Relaxed structures from a DFT study of Ta3Si (P42/n)

They can include metastable forms and reference structures, such as a clean host or a free molecule. Learned potentials proposed many of the starting structures, and made any amorphous part.

A crystal (Ta3Si), relaxed in rev-vdW-DF2:
{"group": "P4_2/n", "origin": 2, "cell": {"a": 10.178, "c": 5.19}, "sites": [["Si", "8g", 0.0452, 0.2203, 0.5304], ["Ta", "8g", 0.0367, 0.5625, 0.2363], ["Ta", "8g", 0.1033, 0.232, 0.0249], ["Ta", "8g", 0.1501, 0.6643, 0.7191]]}
